Relaxed surfaces of Ti3GeC2 (P63/mmc)

Miller indices refer to the conventional cell with roughly a = 3.1 Å, c = 17.6 Å. A slab's termination, or an adsorbate's site, needn't be the most stable one. Unless it was free, the lattice is the bulk crystal's, which may come from another functional.

A (10-10) slab (16 C, 8 Ge and 24 Ti atoms), relaxed in PBEsol:
48
Lattice="3.0644 0 0 0 17.7063 0 0 0 27.9692" pbc="T T F"
Ge 0 4.427 7.48
Ti 1.532 2.398 8.409
Ti 1.532 6.455 8.409
C 0 1.258 9.121
C 0 7.595 9.121
Ti 1.532 0.074 10.117
Ge 1.532 4.427 10.06
Ti 1.532 8.779 10.117
C 0 10.102 10.839
C 0 16.458 10.839
Ti 0 2.376 10.961
Ti 0 6.477 10.961
Ti 1.532 11.154 11.717
Ti 1.532 15.405 11.717
C 1.532 1.28 11.82
C 1.532 7.573 11.82
Ge 0 13.28 12.478
Ti 0 0.019 12.688
Ge 0 4.427 12.715
Ti 0 8.834 12.688
C 1.532 10.125 13.512
C 1.532 16.434 13.512
Ti 1.532 2.365 13.597
Ti 1.532 6.488 13.597
Ti 0 11.218 14.372
Ti 0 15.341 14.372
C 0 1.272 14.457
C 0 7.581 14.457
Ti 1.532 8.873 15.281
Ge 1.532 13.28 15.254
Ti 1.532 17.687 15.281
Ge 1.532 4.427 15.492
C 0 10.133 16.149
C 0 16.427 16.149
Ti 0 2.301 16.252
Ti 0 6.552 16.252
Ti 1.532 11.229 17.008
Ti 1.532 15.33 17.008
C 1.532 1.249 17.13
C 1.532 7.605 17.13
Ti 0 8.927 17.853
Ge 0 13.28 17.909
Ti 0 17.632 17.853
C 1.532 10.111 18.848
C 1.532 16.448 18.848
Ti 0 11.251 19.56
Ti 0 15.308 19.56
Ge 1.532 13.28 20.49

A (10-12) slab (20 C, 10 Ge and 30 Ti atoms), relaxed in PBEsol:
60
Lattice="3.0644 0 0 0 18.4847 0 0 0 29.6064" pbc="T T F"
Ti 1.532 5.783 7.506
Ge 1.532 3.351 8.206
C 0 6.632 8.446
Ti 0 1.231 8.879
C 1.532 18.435 9.264
Ti 1.532 7.486 9.774
Ti 0 5.024 9.916
Ti 0 16.998 9.877
C 1.532 15.518 10.182
Ti 0 14.264 10.748
C 0 8.543 10.794
Ge 1.532 11.924 10.952
Ge 0 2.68 11.063
C 1.532 5.858 11.061
Ti 1.532 0.493 11.346
C 0 17.673 11.841
Ti 1.532 9.378 11.88
Ti 0 6.853 12.248
Ti 1.532 16.225 12.31
Ti 1.532 4.369 12.506
C 0 14.757 12.744
Ge 0 11.219 13.328
Ti 1.532 13.48 13.26
C 1.532 7.889 13.395
C 0 5.185 13.638
Ge 1.532 1.938 13.658
Ti 0 18.211 13.854
C 1.532 16.908 14.355
Ti 0 8.707 14.51
Ti 1.532 6.194 14.803
Ti 0 15.437 14.803
Ti 0 3.682 15.096
C 1.532 13.965 15.252
Ti 0 12.662 15.753
Ge 1.532 10.451 15.948
C 0 7.203 15.969
C 1.532 4.499 16.211
Ge 0 1.17 16.279
Ti 1.532 17.393 16.346
C 0 16.116 16.862
Ti 1.532 8.019 17.101
Ti 1.532 14.649 17.296
Ti 0 5.535 17.359
Ti 1.532 3.011 17.726
C 0 13.2 17.765
Ti 1.532 11.895 18.261
C 1.532 6.53 18.545
Ge 0 9.709 18.544
Ge 1.532 0.465 18.654
C 0 3.846 18.813
Ti 0 16.61 18.858
C 1.532 15.356 19.424
Ti 0 7.365 19.69
Ti 0 13.875 19.73
Ti 1.532 4.903 19.832
C 1.532 12.438 20.342
Ti 0 11.157 20.727
C 0 5.756 21.16
Ge 1.532 9.037 21.4
Ti 1.532 6.605 22.1

A (0001) slab (4 C, 2 Ge and 6 Ti atoms), relaxed in PBEsol with the first 5 atoms held:
12
Lattice="3.0644 0 0 -1.5322 2.6538 0 0 0 30.328" pbc="T T F"
Ti 0 1.769 12.047
Ge 0 0 14.125
Ti 0 1.769 16.203
C 1.532 0.885 17.284
Ti 0 0 18.551
Ti 1.532 0.885 7.389
C 0 1.769 8.402
Ti 0 0 9.715
C 1.532 0.885 10.971
C 0 1.769 19.824
Ti 1.532 0.885 20.902
Ge 0 0 23.141

A (10-16) slab (24 C, 12 Ge and 36 Ti atoms), relaxed in PBEsol:
72
Lattice="3.0644 0 0 0 23.8129 0 0 0 26.5397" pbc="T T F"
Ge 0 3.105 7.343
Ti 0 5.697 7.461
C 1.532 10.178 7.814
Ti 0 17.463 8.159
C 1.532 18.773 8.167
Ti 1.532 8.318 8.343
Ti 0 20.298 8.526
C 1.532 21.821 8.561
C 1.532 6.155 8.686
Ti 0 23.15 8.777
Ti 0 10.72 8.881
Ge 1.532 1.564 9.113
Ge 0 13.441 9.221
Ti 1.532 4.193 9.441
C 0 8.689 9.721
Ti 1.532 15.566 10.077
C 0 16.975 10.123
Ti 0 6.551 10.261
Ti 1.532 18.518 10.39
C 0 20.037 10.584
Ti 1.532 21.441 10.695
C 0 4.426 10.8
Ti 1.532 8.93 11.11
Ge 1.532 11.709 11.116
Ti 0 2.439 11.385
Ge 0 23.574 11.365
C 1.532 6.941 11.749
Ti 0 13.808 12.012
C 1.532 15.2 12.083
Ti 1.532 4.808 12.276
Ti 0 16.724 12.294
C 1.532 18.25 12.522
Ti 0 19.65 12.62
C 1.532 2.658 12.757
Ti 0 7.166 13.124
Ge 0 9.904 13.146
Ti 1.532 0.676 13.416
Ge 1.532 21.751 13.394
C 0 5.184 13.783
Ti 1.532 12.005 13.919
C 0 13.405 14.018
Ti 1.532 14.931 14.245
Ti 0 3.034 14.264
C 0 16.455 14.457
Ti 1.532 17.847 14.528
C 0 0.901 14.791
Ti 1.532 5.403 15.155
Ge 1.532 8.081 15.175
Ge 0 19.945 15.424
Ti 0 22.725 15.43
C 1.532 3.416 15.739
Ti 0 10.214 15.845
C 1.532 11.618 15.956
Ti 0 13.137 16.149
Ti 1.532 1.291 16.279
C 1.532 14.68 16.417
Ti 0 16.089 16.463
C 1.532 22.966 16.818
Ti 0 3.649 17.099
Ge 1.532 18.214 17.319
Ge 0 6.278 17.426
Ti 1.532 20.935 17.658
Ti 1.532 8.505 17.762
C 0 1.687 17.854
C 0 9.834 17.979
Ti 1.532 11.357 18.014
Ti 0 23.337 18.197
C 0 12.882 18.373
Ti 1.532 14.192 18.381
C 0 21.477 18.726
Ti 1.532 2.145 19.078
Ge 1.532 4.737 19.197

A (20-21) slab (32 C, 16 Ge and 48 Ti atoms), relaxed in PBEsol with the first 52 atoms held:
96
Lattice="3.0644 0 0 1.5322 35.5119 0 0 0 28.8795" pbc="T T F"
Ti 1.532 26.287 11.65
C 3.064 16.129 11.776
C 1.532 7.234 11.997
Ti 3.064 19.734 12.046
Ge 1.532 30.701 11.981
Ti 1.532 10.84 12.267
Ti 1.532 35.115 12.312
Ti 3.064 23.879 12.357
Ge 3.064 4.018 12.643
Ti 1.532 14.985 12.578
C 3.064 27.484 12.627
C 1.532 18.59 12.848
Ti 3.064 8.432 12.974
C 3.064 33.785 13.099
Ge 3.064 12.846 13.304
C 1.532 24.891 13.32
Ti 1.532 1.879 13.37
Ti 3.064 17.26 13.635
Ti 1.532 28.496 13.59
Ti 1.532 6.024 13.68
Ti 1.532 32.641 13.901
C 1.532 9.629 13.95
Ge 3.064 21.674 13.966
C 3.064 0.735 14.171
Ti 3.064 26.089 14.297
C 1.532 15.93 14.423
C 3.064 7.036 14.643
Ge 3.064 30.503 14.628
Ti 1.532 19.536 14.693
Ti 3.064 10.641 14.913
Ti 1.532 23.681 15.003
Ti 3.064 34.917 14.958
Ti 3.064 14.786 15.224
Ge 1.532 3.819 15.289
C 1.532 27.286 15.274
C 3.064 18.392 15.494
Ti 1.532 8.233 15.62
C 1.532 33.587 15.746
Ti 3.064 1.681 16.016
Ge 1.532 12.648 15.951
C 3.064 24.693 15.966
Ti 3.064 28.298 16.237
Ti 3.064 5.826 16.327
Ti 1.532 17.062 16.282
Ti 3.064 32.443 16.547
C 3.064 9.431 16.597
Ge 1.532 21.476 16.612
C 1.532 0.536 16.817
Ti 1.532 25.89 16.943
C 3.064 15.732 17.069
C 1.532 6.838 17.29
Ge 1.532 30.304 17.274
Ge 3.064 4.412 7.489
Ti 1.532 2.285 8.231
Ti 1.532 6.404 8.541
C 3.064 1.085 8.843
Ge 3.064 22.048 8.798
C 3.064 7.5 9.328
Ti 1.532 19.921 9.539
Ti 1.532 24.045 9.833
Ti 3.064 35.339 9.76
Ge 1.532 4.217 10.013
C 3.064 18.721 10.155
Ti 1.532 8.602 10.424
C 1.532 33.967 10.409
C 3.064 25.164 10.601
Ti 3.064 2.083 10.755
Ti 3.064 6.213 11.059
Ti 1.532 17.477 11.092
Ti 3.064 32.873 11.25
C 3.064 9.868 11.28
Ge 1.532 21.872 11.316
C 1.532 0.92 11.531
Ti 3.064 19.314 17.352
Ti 1.532 10.458 17.534
Ti 1.532 34.698 17.501
Ti 3.064 23.5 17.668
Ti 1.532 14.578 17.843
C 3.064 27.088 17.907
Ti 3.064 8.076 18.165
C 1.532 18.214 18.18
C 3.064 33.441 18.447
Ge 3.064 12.45 18.586
C 1.532 24.471 18.646
Ti 3.064 16.836 18.834
Ti 1.532 28.143 18.85
Ti 1.532 32.258 19.079
C 1.532 9.173 19.268
Ti 3.064 25.733 19.474
C 1.532 15.584 19.752
Ti 3.064 10.267 20.055
Ge 3.064 30.207 20.061
Ti 3.064 14.384 20.366
C 1.532 26.849 20.601
Ge 1.532 12.258 21.111
Ti 3.064 27.918 21.294

A (10-18) slab (24 C, 12 Ge and 36 Ti atoms), relaxed in PBEsol:
72
Lattice="3.0644 0 0 0 27.6452 0 0 0 24.5392" pbc="T T F"
Ti 0 8.516 7.375
C 1.532 9.819 7.537
Ti 0 1.594 7.699
Ge 0 4.308 7.937
Ge 0 18.318 7.889
C 0 27.324 7.985
Ti 0 11.299 8.075
C 1.532 12.823 8.304
Ti 0 25.11 8.302
C 0 23.077 8.372
Ti 0 21.102 8.541
Ti 0 14.117 8.7
Ti 1.532 6.373 9.052
C 0 7.764 9.261
Ge 1.532 16.385 9.297
Ti 1.532 27.361 9.295
Ti 1.532 9.275 9.708
C 1.532 25.298 9.66
Ge 1.532 2.399 9.755
Ti 1.532 23.169 9.831
C 1.532 21.034 9.893
C 0 10.768 10.077
Ti 1.532 18.985 10.146
Ti 1.532 12.149 10.362
Ti 0 4.385 10.782
C 1.532 5.763 11.005
Ti 0 25.349 11.118
Ge 0 14.201 11.292
Ti 0 7.25 11.4
C 0 23.295 11.435
Ge 0 0.381 11.485
C 0 18.933 11.531
Ti 0 21.122 11.474
Ti 0 16.87 11.718
C 1.532 8.735 11.798
Ti 0 10.11 12.04
Ti 1.532 2.38 12.499
C 0 3.756 12.741
Ti 1.532 23.266 12.822
C 1.532 21.203 13.008
Ti 1.532 5.241 13.139
Ge 1.532 12.11 13.054
C 1.532 16.841 13.104
Ti 1.532 19.014 13.065
Ge 1.532 25.935 13.247
Ti 1.532 14.787 13.421
C 0 6.728 13.534
Ti 1.532 8.106 13.757
Ti 0 0.342 14.177
Ti 0 21.151 14.393
C 1.532 1.723 14.462
C 0 19.102 14.647
Ti 0 16.967 14.708
Ti 0 3.215 14.832
Ge 0 10.092 14.784
C 0 14.838 14.879
Ti 0 12.775 15.244
Ge 0 23.751 15.242
C 1.532 4.727 15.279
Ti 0 6.118 15.488
Ti 1.532 26.019 15.839
Ti 1.532 19.034 15.999
Ti 1.532 15.025 16.237
C 1.532 17.059 16.167
C 0 27.313 16.235
Ti 1.532 1.192 16.464
Ge 1.532 8.183 16.602
C 1.532 12.812 16.554
Ge 1.532 21.818 16.65
Ti 1.532 10.896 16.84
C 0 2.672 17.002
Ti 1.532 3.975 17.164

A (10-11) slab (16 C, 8 Ge and 24 Ti atoms), relaxed in PBEsol with the first 22 atoms held:
48
Lattice="3.0644 0 0 1.5322 17.9041 0 0 0 27.952" pbc="T T F"
C 3.064 9.484 11.693
Ti 1.532 17.117 11.943
C 1.532 6.847 12.193
Ge 3.064 3.591 12.599
C 3.064 15.733 12.63
Ti 1.532 10.422 12.728
Ti 1.532 1.404 13.166
Ti 3.064 7.969 13.255
Ti 1.532 14.533 13.345
Ti 1.532 5.515 13.782
C 3.064 0.204 13.88
Ge 3.064 12.346 13.911
C 1.532 9.091 14.318
Ti 3.064 16.724 14.567
C 3.064 6.453 14.817
Ge 1.532 3.198 15.224
C 1.532 15.34 15.254
Ti 3.064 10.029 15.353
Ti 3.064 1.011 15.79
Ti 1.532 7.575 15.88
Ti 3.064 14.139 15.969
Ti 3.064 5.122 16.406
Ge 3.064 4.359 7.489
Ti 1.532 2.182 8.071
C 3.064 0.941 8.594
Ti 1.532 6.27 8.683
Ti 3.064 17.521 9.416
C 3.064 7.3 9.55
Ge 1.532 3.981 9.99
C 1.532 16.104 9.964
Ti 3.064 1.798 10.573
Ti 1.532 8.325 10.732
Ti 3.064 14.951 10.724
Ti 3.064 5.894 11.182
C 1.532 0.582 11.261
Ge 1.532 12.71 11.31
Ge 1.532 11.947 16.549
C 3.064 17.746 16.539
C 3.064 8.693 16.929
Ti 1.532 16.327 17.093
C 1.532 6.021 17.461
C 3.064 14.999 17.938
Ti 1.532 9.672 17.951
Ti 3.064 7.216 18.385
Ti 1.532 13.772 18.483
Ge 3.064 11.646 19.302
C 1.532 8.245 19.595
Ti 3.064 9.263 20.361

A (20-23) slab (32 C, 16 Ge and 48 Ti atoms), relaxed in PBEsol with the first 48 atoms held:
96
Lattice="3.0644 0 0 1.5322 36.2965 0 0 0 28.269" pbc="T T F"
Ti 1.532 19.372 11.641
Ti 1.532 35.132 11.557
Ge 1.532 12.374 11.881
Ti 1.532 28.398 11.857
C 3.064 9.098 12.051
C 3.064 33.702 12.143
Ti 3.064 25.913 12.205
C 3.064 18.123 12.267
C 1.532 6.431 12.358
Ge 3.064 3.155 12.528
Ti 1.532 23.427 12.553
Ti 1.532 32.453 12.769
Ti 1.532 0.933 12.936
Ti 1.532 16.693 12.852
Ti 1.532 9.958 13.151
Ge 3.064 30.231 13.176
C 1.532 26.955 13.346
C 3.064 15.263 13.437
Ti 3.064 7.473 13.499
C 1.532 35.98 13.562
C 3.064 24.288 13.653
Ti 1.532 4.988 13.847
Ge 1.532 21.012 13.823
Ti 1.532 14.014 14.063
Ti 3.064 34.55 14.147
Ti 3.064 18.79 14.23
Ti 3.064 27.816 14.446
Ge 3.064 11.792 14.47
C 1.532 8.516 14.64
C 1.532 33.12 14.732
Ti 1.532 25.331 14.794
C 3.064 5.849 14.948
C 1.532 17.541 14.856
Ge 1.532 2.572 15.118
Ti 3.064 22.845 15.142
Ti 3.064 16.111 15.441
Ti 3.064 31.871 15.358
Ti 3.064 0.351 15.525
Ti 3.064 9.376 15.741
Ge 1.532 29.649 15.765
C 3.064 26.373 15.935
C 1.532 14.681 16.026
Ti 1.532 6.891 16.089
C 1.532 23.706 16.242
C 3.064 35.398 16.151
Ti 3.064 4.406 16.437
Ge 3.064 20.43 16.412
Ti 3.064 13.432 16.652
Ge 3.064 4.29 7.488
Ti 1.532 24.553 7.605
Ti 1.532 2.077 7.912
C 3.064 0.8 8.342
C 3.064 25.501 8.447
Ge 1.532 22.107 8.473
Ti 1.532 6.109 8.817
Ti 3.064 35.718 9.067
Ti 3.064 19.94 9.157
C 1.532 34.264 9.51
C 1.532 18.679 9.612
Ti 1.532 26.448 9.738
C 3.064 7.074 9.756
Ge 1.532 3.732 9.956
Ti 3.064 23.963 9.986
Ti 3.064 33.059 10.184
Ti 3.064 1.512 10.378
Ti 3.064 17.288 10.357
Ge 1.532 30.78 10.606
C 3.064 27.536 10.745
C 1.532 15.841 10.8
C 1.532 0.25 10.976
Ti 1.532 8.012 11.008
C 1.532 24.866 11.076
Ge 3.064 21.6 11.231
Ti 3.064 5.554 11.282
Ti 3.064 14.632 11.474
Ti 1.532 33.962 16.63
Ti 1.532 18.172 16.819
Ti 1.532 27.28 17.016
Ge 1.532 11.202 17.065
C 3.064 7.931 17.217
Ti 3.064 24.792 17.262
C 3.064 32.578 17.383
C 3.064 16.963 17.494
C 1.532 5.227 17.553
Ti 1.532 31.314 17.837
Ti 1.532 15.516 17.936
Ti 1.532 8.832 18.307
Ge 3.064 29.142 18.519
Ti 3.064 6.351 18.56
C 1.532 25.739 18.552
C 3.064 14.125 18.681
Ti 1.532 12.865 19.137
Ti 3.064 26.691 19.393
C 1.532 7.288 19.843
Ge 3.064 10.694 19.809
Ti 3.064 8.243 20.685
